Relaxed surfaces of ScTiHf8N12 (P-1)

Miller indices refer to the conventional cell with roughly a = 5.5 Å, b = 6.3 Å, c = 8.8 Å, alpha = 90.0°, beta = 111.9°, gamma = 73.2°. A slab's termination, or an adsorbate's site, needn't be the most stable one. Unless it was free, the lattice is the bulk crystal's, which may come from another functional.

A (10-2) slab (32 Hf, 48 N, 4 Sc and 4 Ti atoms, net moment 3.4 μB), relaxed in r2SCAN with the first 38 atoms held:
88
Lattice="6.3529 0 0 3.1756 10.7893 0 0 0 30.2068" pbc="T T F"
N 3.195 6.86 12.078
N 6.332 6.862 12.083
N 1.591 1.816 12.264
N 4.761 1.817 12.263
Hf 4.768 8.34 12.635
Hf 7.934 8.343 12.642
Hf 3.178 3.05 13.034
Hf 6.35 3.048 13.028
N 3.172 9.707 13.378
N 6.355 9.702 13.389
N 1.592 4.567 13.493
N 4.762 4.572 13.482
Hf 1.591 0.437 13.843
Hf 4.763 0.435 13.837
Hf 3.182 5.93 14.229
Hf 6.349 5.934 14.236
N 3.18 1.667 14.608
N 6.349 1.668 14.607
N 4.784 7.412 14.788
N 7.922 7.413 14.793
Sc 3.176 8.879 15.414
Ti 6.352 8.879 15.414
N 4.782 10.345 16.035
N 7.92 10.347 16.04
N 3.179 5.301 16.221
N 6.349 5.302 16.22
Hf 3.18 1.035 16.592
Hf 6.346 1.039 16.599
Hf 4.766 6.534 16.991
Hf 7.938 6.533 16.985
N 1.584 2.403 17.335
N 4.767 2.397 17.346
N 3.18 8.051 17.45
N 6.35 8.056 17.439
Hf 3.179 3.921 17.8
Hf 6.35 3.919 17.794
Hf 4.77 9.415 18.186
Hf 7.937 9.419 18.193
Sc 6.357 2.124 7.537
Ti 3.167 2.201 7.73
N 1.584 3.446 8.135
N 4.766 3.44 8.155
N 6.351 9.144 8.359
N 3.176 9.157 8.351
Hf 3.187 4.786 8.912
Hf 6.339 4.789 8.905
Hf 4.766 10.234 9.012
Hf 7.938 10.227 9.02
N 3.171 1.142 9.411
N 6.354 1.153 9.41
N 7.937 6.229 9.39
N 4.767 6.255 9.358
Hf 3.182 7.74 9.848
Hf 6.345 7.739 9.846
Hf 1.573 2.418 10.275
Hf 4.774 2.406 10.28
N 4.763 8.992 10.657
N 7.941 8.995 10.657
N 3.194 3.937 10.856
N 6.333 3.935 10.861
Ti 4.767 5.413 11.451
Sc 7.939 5.433 11.489
N 1.587 5.119 18.517
N 4.765 5.125 18.52
N 3.204 0.144 18.699
N 6.321 0.148 18.703
Ti 4.767 1.532 19.338
Sc 1.587 1.575 19.347
N 3.22 3.018 19.938
N 6.308 3.017 19.938
N 7.939 8.847 20.165
N 4.764 8.858 20.163
Hf 4.764 4.726 20.654
Hf 1.587 4.754 20.651
Hf 3.183 10.06 21.005
Hf 6.343 10.061 21.008
N 3.175 6.017 21.186
N 6.353 6.017 21.185
N 4.763 0.809 21.253
N 1.588 0.763 21.392
Hf 4.763 7.558 21.772
Hf 7.94 7.568 21.772
Hf 3.176 2.357 21.937
Hf 6.353 2.356 21.937
N 1.588 3.518 22.34
N 4.764 3.504 22.378
N 3.178 8.665 22.455
N 6.349 8.665 22.456

A (10-4) slab with H added as an adsorbate (1 H, 32 Hf, 48 N, 4 Sc and 4 Ti atoms), relaxed in RPBE with the first 44 atoms held:
89
Lattice="6.4151 0 0 0.006 19.6102 0 0 0 22.0622" pbc="T T F"
N 1.614 5.507 6.329
N 4.808 5.508 6.325
N 1.604 2.499 6.37
N 4.815 2.495 6.354
N 1.612 14.71 6.361
N 4.811 14.685 6.437
Sc 3.215 10.096 6.518
N 1.561 11.633 6.517
N 4.864 11.622 6.502
Hf 0.022 16.381 6.528
Hf 3.2 16.378 6.521
N 4.818 17.65 6.51
N 1.61 17.674 6.515
Hf 0.002 3.788 6.58
Hf 3.209 3.776 6.56
Hf 0.003 6.946 6.621
Hf 3.211 6.905 6.616
N 1.566 8.577 6.563
N 4.858 8.581 6.556
Hf 0.018 13.198 6.625
Hf 3.196 13.212 6.631
Ti 6.403 10.149 6.677
Hf 1.607 1.73 8.284
Hf 4.813 1.725 8.252
Hf 1.62 18.159 8.528
Hf 4.802 18.167 8.522
N 3.21 0.088 8.588
N 6.411 0.086 8.574
N 3.22 3.171 8.558
N 6.404 3.173 8.559
N 3.211 7.1 8.649
N 0.002 7.1 8.654
N 3.212 10.124 8.708
N 6.415 10.124 8.703
Ti 1.627 14.749 8.692
N 0.025 16.479 8.685
N 3.198 16.486 8.685
N 0.018 13.281 8.805
N 3.202 13.286 8.845
Sc 4.815 14.844 8.778
Hf 1.615 8.587 8.89
Hf 4.806 8.585 8.901
Hf 1.615 11.707 8.909
Hf 4.801 11.711 8.881
N 1.616 1.754 10.718
Hf 0.014 3.329 10.683
Hf 3.203 3.335 10.655
Hf 0.01 6.452 10.657
Hf 3.203 6.451 10.668
Sc 0.002 0.202 10.79
N 4.797 1.761 10.759
Ti 3.191 0.293 10.878
N 1.605 4.918 10.853
N 4.816 4.919 10.852
N 1.605 7.942 10.912
N 4.815 7.941 10.909
N 1.628 18.165 10.882
N 4.795 18.171 10.881
N 4.8 11.847 11.014
N 1.61 11.854 11.015
N 1.599 14.949 10.993
N 4.82 14.945 10.999
Hf 0.02 16.489 11.044
Hf 3.203 16.503 11.048
Hf 3.2 13.351 11.119
Hf 6.414 13.327 11.287
Hf 1.62 1.838 12.935
Hf 4.799 1.851 12.943
Ti 4.827 4.897 12.893
Hf 1.608 8.123 12.936
Hf 4.81 8.084 12.932
Sc 1.601 4.955 13.047
N 3.241 6.493 13.007
N 6.381 6.488 13.014
Hf 1.573 11.24 12.975
Hf 4.838 11.23 12.96
Hf 1.622 18.281 13.044
Hf 4.802 18.277 13.039
N 0.005 0.361 13.135
N 3.256 3.417 13.056
N 6.366 3.428 13.068
N 3.212 16.976 13.062
N 6.419 17.006 13.064
N 3.204 0.337 13.209
N 0.008 9.58 13.215
N 3.202 9.583 13.207
N 6.415 12.55 13.206
N 3.208 12.627 13.289
H 3.207 13.401 13.958

A (10-4) slab with H added as an adsorbate (1 H, 32 Hf, 48 N, 4 Sc and 4 Ti atoms), relaxed in RPBE with the first 44 atoms held:
89
Lattice="6.4151 0 0 0.006 19.6102 0 0 0 22.0622" pbc="T T F"
N 1.614 5.507 6.329
N 4.808 5.508 6.325
N 1.604 2.499 6.37
N 4.815 2.495 6.354
N 1.612 14.71 6.361
N 4.811 14.685 6.437
Sc 3.215 10.096 6.518
N 1.561 11.633 6.517
N 4.864 11.622 6.502
Hf 0.022 16.381 6.528
Hf 3.2 16.378 6.521
N 4.818 17.65 6.51
N 1.61 17.674 6.515
Hf 0.002 3.788 6.58
Hf 3.209 3.776 6.56
Hf 0.003 6.946 6.621
Hf 3.211 6.905 6.616
N 1.566 8.577 6.563
N 4.858 8.581 6.556
Hf 0.018 13.198 6.625
Hf 3.196 13.212 6.631
Ti 6.403 10.149 6.677
Hf 1.607 1.73 8.284
Hf 4.813 1.725 8.252
Hf 1.62 18.159 8.528
Hf 4.802 18.167 8.522
N 3.21 0.088 8.588
N 6.411 0.086 8.574
N 3.22 3.171 8.558
N 6.404 3.173 8.559
N 3.211 7.1 8.649
N 0.002 7.1 8.654
N 3.212 10.124 8.708
N 6.415 10.124 8.703
Ti 1.627 14.749 8.692
N 0.025 16.479 8.685
N 3.198 16.486 8.685
N 0.018 13.281 8.805
N 3.202 13.286 8.845
Sc 4.815 14.844 8.778
Hf 1.615 8.587 8.89
Hf 4.806 8.585 8.901
Hf 1.615 11.707 8.909
Hf 4.801 11.711 8.881
N 1.625 1.752 10.723
Hf 0.028 3.314 10.681
Hf 3.181 3.319 10.661
Hf 0.01 6.447 10.659
Hf 3.199 6.448 10.672
Sc 0.022 0.21 10.796
Ti 3.163 0.284 10.847
N 4.793 1.754 10.773
N 1.603 4.904 10.859
N 4.815 4.907 10.859
N 1.602 7.934 10.912
N 4.812 7.933 10.907
N 1.628 18.165 10.878
N 4.797 18.17 10.88
N 1.598 11.868 11.006
N 4.828 11.867 11.005
N 1.609 14.953 10.978
N 4.823 14.955 10.99
Hf 0.025 16.485 11.039
Hf 3.205 16.492 11.04
Hf 0.004 13.311 11.313
Hf 3.21 13.306 11.281
Hf 4.791 1.836 12.945
Ti 4.826 4.892 12.869
Hf 1.603 8.132 12.947
Hf 4.81 8.09 12.942
N 3.266 3.411 13.013
N 6.345 3.423 13.036
N 3.245 6.46 13.001
N 6.368 6.454 13.006
Hf 4.815 11.248 12.985
Hf 1.608 11.261 13.006
Hf 1.624 18.267 13.048
Hf 4.81 18.263 13.033
N 3.203 0.331 13.133
N 6.404 0.345 13.1
Sc 1.602 4.949 13.062
N 0.006 16.995 13.051
N 3.212 16.978 13.051
Hf 1.594 1.838 13.226
N 0.005 9.529 13.23
N 3.2 9.531 13.226
N 3.212 12.538 13.192
N 6.417 12.542 13.208
H 1.604 1.99 15.123

A (10-4) slab with S added as an adsorbate (32 Hf, 48 N, 1 S, 4 Sc and 4 Ti atoms), relaxed in RPBE with the first 44 atoms held:
89
Lattice="6.4151 0 0 0.006 19.6102 0 0 0 22.0622" pbc="T T F"
N 1.614 5.507 6.329
N 4.808 5.508 6.325
N 1.604 2.499 6.37
N 4.815 2.495 6.354
N 1.612 14.71 6.361
N 4.811 14.685 6.437
Sc 3.215 10.096 6.518
N 1.561 11.633 6.517
N 4.864 11.622 6.502
Hf 0.022 16.381 6.528
Hf 3.2 16.378 6.521
N 4.818 17.65 6.51
N 1.61 17.674 6.515
Hf 0.002 3.788 6.58
Hf 3.209 3.776 6.56
Hf 0.003 6.946 6.621
Hf 3.211 6.905 6.616
N 1.566 8.577 6.563
N 4.858 8.581 6.556
Hf 0.018 13.198 6.625
Hf 3.196 13.212 6.631
Ti 6.403 10.149 6.677
Hf 1.607 1.73 8.284
Hf 4.813 1.725 8.252
Hf 1.62 18.159 8.528
Hf 4.802 18.167 8.522
N 3.21 0.088 8.588
N 6.411 0.086 8.574
N 3.22 3.171 8.558
N 6.404 3.173 8.559
N 3.211 7.1 8.649
N 0.002 7.1 8.654
N 3.212 10.124 8.708
N 6.415 10.124 8.703
Ti 1.627 14.749 8.692
N 0.025 16.479 8.685
N 3.198 16.486 8.685
N 0.018 13.281 8.805
N 3.202 13.286 8.845
Sc 4.815 14.844 8.778
Hf 1.615 8.587 8.89
Hf 4.806 8.585 8.901
Hf 1.615 11.707 8.909
Hf 4.801 11.711 8.881
Hf 0.046 3.349 10.666
Hf 3.167 3.349 10.656
Hf 0.023 6.456 10.673
Hf 3.186 6.454 10.685
Sc 0.027 0.221 10.795
Ti 3.163 0.275 10.835
N 4.797 1.749 10.759
N 1.628 1.766 10.764
N 1.603 4.918 10.842
N 4.815 4.929 10.843
N 1.602 7.94 10.92
N 4.813 7.945 10.907
N 1.629 18.171 10.874
N 4.791 18.186 10.887
N 1.597 11.872 11.005
N 4.828 11.871 11.004
N 1.609 14.96 10.982
N 4.823 14.962 10.992
Hf 0.027 16.491 11.038
Hf 3.204 16.497 11.046
Hf 3.21 13.308 11.283
Hf 6.419 13.314 11.315
Ti 4.819 4.881 12.835
Hf 4.792 1.846 12.913
N 3.34 3.435 12.877
N 6.265 3.441 12.883
Hf 4.811 8.092 12.945
N 3.242 6.461 13.008
N 6.373 6.456 13.013
Hf 1.603 8.137 12.959
Hf 1.608 11.265 13.009
Hf 4.815 11.25 12.986
Hf 1.622 18.29 13.045
Hf 4.815 18.275 13.039
N 3.174 0.365 13.118
N 6.412 0.37 13.116
N 3.211 17.002 13.057
N 6.416 17.014 13.05
N 0.004 9.532 13.231
N 3.201 9.533 13.228
N 3.213 12.541 13.191
N 6.416 12.545 13.208
Hf 1.591 1.909 13.318
Sc 1.605 4.923 13.27
S 1.592 3.17 15.36

A (10-4) slab with S added as an adsorbate (32 Hf, 48 N, 1 S, 4 Sc and 4 Ti atoms), relaxed in RPBE with the first 44 atoms held:
89
Lattice="6.4151 0 0 0.006 19.6102 0 0 0 22.0622" pbc="T T F"
N 1.614 5.507 6.329
N 4.808 5.508 6.325
N 1.604 2.499 6.37
N 4.815 2.495 6.354
N 1.612 14.71 6.361
N 4.811 14.685 6.437
Sc 3.215 10.096 6.518
N 1.561 11.633 6.517
N 4.864 11.622 6.502
Hf 0.022 16.381 6.528
Hf 3.2 16.378 6.521
N 4.818 17.65 6.51
N 1.61 17.674 6.515
Hf 0.002 3.788 6.58
Hf 3.209 3.776 6.56
Hf 0.003 6.946 6.621
Hf 3.211 6.905 6.616
N 1.566 8.577 6.563
N 4.858 8.581 6.556
Hf 0.018 13.198 6.625
Hf 3.196 13.212 6.631
Ti 6.403 10.149 6.677
Hf 1.607 1.73 8.284
Hf 4.813 1.725 8.252
Hf 1.62 18.159 8.528
Hf 4.802 18.167 8.522
N 3.21 0.088 8.588
N 6.411 0.086 8.574
N 3.22 3.171 8.558
N 6.404 3.173 8.559
N 3.211 7.1 8.649
N 0.002 7.1 8.654
N 3.212 10.124 8.708
N 6.415 10.124 8.703
Ti 1.627 14.749 8.692
N 0.025 16.479 8.685
N 3.198 16.486 8.685
N 0.018 13.281 8.805
N 3.202 13.286 8.845
Sc 4.815 14.844 8.778
Hf 1.615 8.587 8.89
Hf 4.806 8.585 8.901
Hf 1.615 11.707 8.909
Hf 4.801 11.711 8.881
Hf 0.012 3.32 10.694
Hf 3.204 3.332 10.676
Hf 0.011 6.456 10.658
Hf 3.197 6.464 10.669
Sc 6.406 0.221 10.816
Ti 3.212 0.315 10.84
N 1.627 1.767 10.808
N 4.794 1.762 10.815
N 1.591 4.916 10.854
N 4.828 4.918 10.851
N 1.6 7.944 10.914
N 4.809 7.942 10.908
N 1.621 18.163 10.875
N 4.804 18.178 10.875
N 1.599 11.867 11.007
N 4.828 11.865 11.007
N 1.609 14.952 10.978
N 4.821 14.956 10.986
Hf 0.023 16.469 11.02
Hf 3.201 16.482 11.022
Hf 0.005 13.306 11.311
Hf 3.211 13.302 11.281
N 3.212 0.237 12.824
N 3.284 3.506 12.872
Ti 4.789 4.925 12.866
Hf 4.816 8.099 12.944
Sc 1.609 4.955 13.048
N 3.249 6.468 13.003
N 6.369 6.469 13.009
Hf 1.604 8.137 12.951
Hf 1.61 11.264 13.011
Hf 4.817 11.252 12.991
N 0.009 16.974 13.027
Hf 1.615 18.243 13.04
Hf 4.808 18.244 13.025
N 0.006 0.356 13.149
N 6.368 3.377 13.087
N 3.214 16.97 13.05
Hf 1.626 1.835 13.219
N 0.007 9.539 13.229
N 3.201 9.538 13.235
N 0.003 12.547 13.208
N 3.213 12.544 13.193
Hf 4.758 1.879 13.265
S 3.123 1.8 15.282

A (10-4) slab (32 Hf, 48 N, 4 Sc and 4 Ti atoms), relaxed in RPBE with the first 44 atoms held:
88
Lattice="6.4151 0 0 0.006 19.6102 0 0 0 22.0622" pbc="T T F"
N 1.614 5.507 6.329
N 4.808 5.508 6.325
N 1.604 2.499 6.37
N 4.815 2.495 6.354
N 1.612 14.71 6.361
N 4.811 14.685 6.437
Sc 3.215 10.096 6.518
N 1.561 11.633 6.517
N 4.864 11.622 6.502
Hf 0.022 16.381 6.528
Hf 3.2 16.378 6.521
N 4.818 17.65 6.51
N 1.61 17.674 6.515
Hf 0.002 3.788 6.58
Hf 3.209 3.776 6.56
Hf 0.003 6.946 6.621
Hf 3.211 6.905 6.616
N 1.566 8.577 6.563
N 4.858 8.581 6.556
Hf 0.018 13.198 6.625
Hf 3.196 13.212 6.631
Ti 6.403 10.149 6.677
Hf 1.607 1.73 8.284
Hf 4.813 1.725 8.252
Hf 1.62 18.159 8.528
Hf 4.802 18.167 8.522
N 3.21 0.088 8.588
N 6.411 0.086 8.574
N 3.22 3.171 8.558
N 6.404 3.173 8.559
N 3.211 7.1 8.649
N 0.002 7.1 8.654
N 3.212 10.124 8.708
N 6.415 10.124 8.703
Ti 1.627 14.749 8.692
N 0.025 16.479 8.685
N 3.198 16.486 8.685
N 0.018 13.281 8.805
N 3.202 13.286 8.845
Sc 4.815 14.844 8.778
Hf 1.615 8.587 8.89
Hf 4.806 8.585 8.901
Hf 1.615 11.707 8.909
Hf 4.801 11.711 8.881
N 1.618 1.747 10.719
Hf 0.015 3.321 10.684
Hf 3.203 3.328 10.654
Hf 0.012 6.448 10.659
Hf 3.203 6.449 10.67
Sc 0.002 0.194 10.788
N 4.797 1.754 10.756
Ti 3.192 0.292 10.876
N 1.606 4.912 10.852
N 4.817 4.912 10.854
N 1.605 7.936 10.913
N 4.815 7.936 10.908
N 1.625 18.157 10.879
N 4.799 18.164 10.878
N 1.598 11.865 11.006
N 4.828 11.863 11.006
N 1.608 14.95 10.982
N 4.822 14.951 10.992
Hf 0.021 16.479 11.044
Hf 3.204 16.488 11.038
Hf 0.004 13.309 11.31
Hf 3.21 13.304 11.279
Hf 1.62 1.826 12.936
Hf 4.799 1.839 12.941
Ti 4.829 4.891 12.887
Hf 1.605 8.13 12.947
Hf 4.813 8.091 12.942
Sc 1.602 4.941 13.044
N 3.253 6.459 13.001
N 6.373 6.456 13.006
Hf 4.815 11.248 12.984
Hf 1.609 11.26 13.004
N 3.213 16.975 13.049
Hf 1.624 18.27 13.043
Hf 4.802 18.267 13.036
N 0.006 0.352 13.129
N 3.255 3.406 13.05
N 6.368 3.417 13.067
N 0.005 16.998 13.054
N 3.204 0.329 13.206
N 0.008 9.528 13.236
N 3.203 9.529 13.232
N 3.212 12.537 13.194
N 6.417 12.541 13.209
